Relaxed structures: Pm-3m ScPd3(100) on P4/mmm MnPt(001)

1 cell of ScPd3(100) on 1 of MnPt(001), with [001] along [110]; the film is strained by +0.8% and +0.8% in the plane and −0.7% along its normal. The learned potential PET-MAD placed the film on the substrate, for up to three pairs of terminations. DFT then relaxed up to 6 Å on each side of the interface, with the rest of the substrate held and the rest of the film rigid, and the same atoms of each slab alone.

The interface (8 Mn, 9 Pd, 8 Pt and 3 Sc atoms), relaxed in r2SCAN+rVV10:
28
Lattice="3.9959 0 0 0 3.9959 0 0 0 38.4" pbc="T T F"
Pt 1.998 0 7.035
Pt 0 1.998 7.035
Mn 0 0 8.86
Mn 1.998 1.998 8.86
Pt 1.998 0 10.684
Pt 0 1.998 10.684
Mn 0 0 12.508
Mn 1.998 1.998 12.508
Pt 1.998 0 14.333
Pt 0 1.998 14.333
Mn 0 0 16.165
Mn 1.998 1.998 16.165
Pt 1.998 0 17.986
Pt 0 1.998 17.986
Mn 0 0.001 19.833
Mn 1.998 1.999 19.82
Pd 1.998 0.001 21.587
Pd 0 1.999 21.587
Pd 0 0.002 23.563
Sc 1.998 1.999 23.608
Pd 1.998 0.002 25.526
Pd 0 2 25.526
Pd 0 0.003 27.485
Sc 1.998 1.999 27.461
Pd 1.998 0 29.464
Pd 3.995 1.998 29.463
Sc 1.999 2 31.357
Pd 3.993 3.994 31.364

The strained slab of Pm-3m ScPd3(100) alone (9 Pd and 3 Sc atoms), relaxed in r2SCAN+rVV10:
12
Lattice="3.9959 0 0 0 3.9959 0 0 0 23.04" pbc="T T F"
Pd 1.998 0.003 6.682
Pd 0 2.001 6.682
Sc 1.998 2 8.544
Pd 0.001 0.003 8.579
Pd 1.999 0.003 10.533
Pd 0.001 2.001 10.533
Pd 0.001 0.004 12.475
Sc 1.998 1.999 12.451
Pd 1.999 0.001 14.454
Pd 0 1.999 14.453
Sc 2 2.001 16.347
Pd 3.994 3.995 16.354

The interface (8 Mn, 9 Pd, 8 Pt and 3 Sc atoms), relaxed in r2SCAN+rVV10:
28
Lattice="3.9959 0 0 0 3.9959 0 0 0 38.4" pbc="T T F"
Pt 1.998 0 6.895
Pt 0 1.998 6.895
Mn 0 0 8.719
Mn 1.998 1.998 8.719
Pt 1.998 0 10.544
Pt 0 1.998 10.544
Mn 0 0 12.368
Mn 1.998 1.998 12.368
Pt 1.998 0 14.193
Pt 0 1.998 14.193
Mn 1.998 1.996 16.014
Mn 0 3.994 16.014
Pt 0 1.994 17.873
Pt 1.998 3.992 17.854
Mn 1.998 1.992 19.676
Mn 0 3.99 19.676
Pd 1.999 3.988 21.608
Sc 0.001 1.989 21.982
Pd 1.999 1.988 23.716
Pd 0.001 3.986 23.716
Sc 0.002 1.987 25.738
Pd 2 3.985 25.701
Pd 1.999 1.987 27.636
Pd 0.002 3.986 27.636
Pd 2 3.986 29.579
Sc 0.004 1.988 29.655
Pd 1.999 1.988 31.488
Pd 0.002 3.986 31.488

The strained slab of Pm-3m ScPd3(100) alone (9 Pd and 3 Sc atoms), relaxed in r2SCAN+rVV10:
12
Lattice="3.9959 0 0 0 3.9959 0 0 0 23.04" pbc="T T F"
Pd 1.998 3.992 6.683
Sc 0.002 1.995 6.784
Pd 1.999 1.995 8.587
Pd 0.001 3.993 8.587
Sc 0.001 1.995 10.582
Pd 1.999 3.993 10.569
Pd 1.998 1.995 12.503
Pd 0.002 3.993 12.503
Pd 1.999 3.994 14.445
Sc 0.004 1.996 14.521
Pd 1.998 1.996 16.355
Pd 0.002 3.993 16.354

The interface (8 Mn, 9 Pd, 8 Pt and 3 Sc atoms), relaxed in r2SCAN+rVV10:
28
Lattice="3.9959 0 0 0 3.9959 0 0 0 38.4" pbc="T T F"
Mn 0 0 6.958
Mn 1.998 1.998 6.958
Pt 1.998 0 8.783
Pt 0 1.998 8.783
Mn 0 0 10.607
Mn 1.998 1.998 10.607
Pt 1.998 0 12.431
Pt 0 1.998 12.431
Mn 0 0 14.256
Mn 1.998 1.998 14.256
Pt 1.998 0 16.074
Pt 0 1.998 16.074
Mn 0.001 0.001 17.933
Mn 1.998 1.999 17.95
Pt 1.999 0.001 19.719
Pt 0.001 1.999 19.719
Sc 0.001 0.001 21.746
Pd 1.999 1.999 21.727
Pd 1.999 0.002 23.688
Pd 0.001 2 23.688
Sc 0.002 0.002 25.621
Pd 1.999 2 25.651
Pd 1.998 0.001 27.569
Pd 0.001 2 27.57
Pd 1.999 2.001 29.512
Sc 0.003 0.003 29.588
Pd 1.998 0.003 31.421
Pd 0.001 2 31.421
